Relaxed surfaces of CoCu3Al4 (Im-3m)

Miller indices refer to the conventional cell with roughly a = 5.8 Å. A slab's termination, or an adsorbate's site, needn't be the most stable one. Unless it was free, the lattice is the bulk crystal's, which may come from another functional.

A (110) slab (12 Al, 3 Co and 9 Cu atoms), relaxed in r2SCAN with the first 8 atoms held:
24
Lattice="5.054 0 0 -1.6847 4.7649 0 0 0 24.4563" pbc="T T F"
Cu 0 0 11.197
Al 2.527 0 11.197
Al -0.842 2.382 11.197
Co 1.685 2.382 11.197
Al 0.842 1.191 13.26
Cu 3.369 1.191 13.26
Cu 0 3.574 13.26
Al 2.527 3.574 13.26
Al 2.527 0 6.96
Al -0.842 2.382 6.96
Cu 1.685 2.382 7.047
Co 0 0 7.275
Al 0.856 1.211 9.128
Cu 3.384 1.181 9.137
Cu -0.015 3.584 9.137
Al 2.513 3.554 9.128
Co 0 0 15.27
Cu 1.685 2.382 15.326
Al 2.527 0 15.366
Al -0.842 2.382 15.366
Al 0.831 1.175 17.417
Cu 3.37 1.191 17.422
Cu -0.001 3.574 17.422
Al 2.539 3.59 17.417

A (211) slab (20 Al, 5 Co and 15 Cu atoms), relaxed in r2SCAN:
40
Lattice="5.054 0 0 0 8.2531 0 0 0 26.0523" pbc="T T F"
Al 2.422 1.974 7.19
Cu 4.899 2.059 7.227
Al 0.84 0 8.169
Al 0.873 4.081 8.203
Cu 3.407 4.101 8.231
Co 3.388 0.117 8.484
Cu 1.872 6.175 9.153
Al 4.346 6.211 9.264
Al 4.19 2.105 9.528
Cu 1.652 2.046 9.598
Al 2.523 4.167 10.591
Co 5.05 4.158 10.648
Cu 5.028 0.014 10.664
Al 2.5 8.209 10.662
Al 0.875 6.179 11.767
Cu 3.416 6.175 11.8
Al 0.818 2.07 11.872
Cu 3.335 2.081 11.854
Cu 1.685 4.138 13.026
Al 4.212 4.137 13.026
Co 1.685 8.182 13.026
Al 4.212 8.247 13.026
Cu 0.034 2.081 14.198
Al 2.552 2.07 14.18
Al 2.495 6.179 14.286
Cu 5.008 6.175 14.252
Cu 3.395 0.014 15.389
Co 3.374 4.158 15.404
Al 0.869 8.209 15.39
Al 0.847 4.167 15.461
Cu 1.717 2.046 16.454
Al 4.233 2.105 16.524
Al 4.077 6.211 16.788
Cu 1.498 6.175 16.899
Co 5.036 0.117 17.568
Al 2.496 4.081 17.849
Cu 5.016 4.101 17.821
Al 2.53 0 17.883
Cu 3.524 2.059 18.825
Al 0.947 1.974 18.863

A (321) slab (28 Al, 7 Co and 21 Cu atoms), relaxed in r2SCAN with the first 24 atoms held:
56
Lattice="5.054 0 0 -1.6847 12.6068 0 0 0 25.8376" pbc="T T F"
Cu 0 1.351 10.969
Al 2.527 1.351 10.969
Al -0.842 7.654 10.969
Cu 1.685 7.654 10.969
Cu 0 5.403 11.749
Al 2.527 5.403 11.749
Al -0.842 11.706 11.749
Co 1.685 11.706 11.749
Al 0.842 3.152 12.529
Cu 3.369 3.152 12.529
Cu 0 9.455 12.529
Al 2.527 9.455 12.529
Cu 1.685 0.9 13.309
Al 4.212 0.9 13.309
Al 0.842 7.204 13.309
Co 3.369 7.204 13.309
Cu 1.685 4.953 14.089
Al 4.212 4.953 14.089
Al 0.842 11.256 14.089
Cu 3.369 11.256 14.089
Co 0 2.701 14.868
Al 2.527 2.701 14.868
Al -0.842 9.005 14.868
Cu 1.685 9.005 14.868
Al 0.767 12.562 7.127
Co 3.277 12.505 7.455
Al -0.847 10.272 7.749
Cu 1.682 10.316 7.856
Al 0.869 1.868 8.534
Al 2.521 8.048 8.506
Cu 3.392 1.756 8.634
Co 0 8.17 8.806
Al 0.88 5.836 9.289
Cu 3.405 5.898 9.405
Cu -0.082 12.139 9.483
Al 2.45 12.112 9.511
Al 4.262 3.638 10.041
Co 1.737 3.584 10.195
Al 0.844 9.895 10.194
Cu 3.373 9.873 10.203
Cu 3.362 0.482 15.636
Al 0.839 0.504 15.674
Al 2.424 6.738 15.765
Cu -0.158 6.733 15.855
Co 0.012 10.884 16.244
Cu 3.347 4.467 16.427
Al 2.554 10.859 16.397
Al 0.813 4.476 16.47
Cu 1.702 2.274 17.237
Cu 3.368 8.63 17.202
Al 4.228 2.286 17.253
Al 0.835 8.637 17.252
Cu 0.04 0.033 17.995
Al 2.558 0.007 18.009
Al -0.68 10.426 18.636
Cu 1.863 10.42 18.645
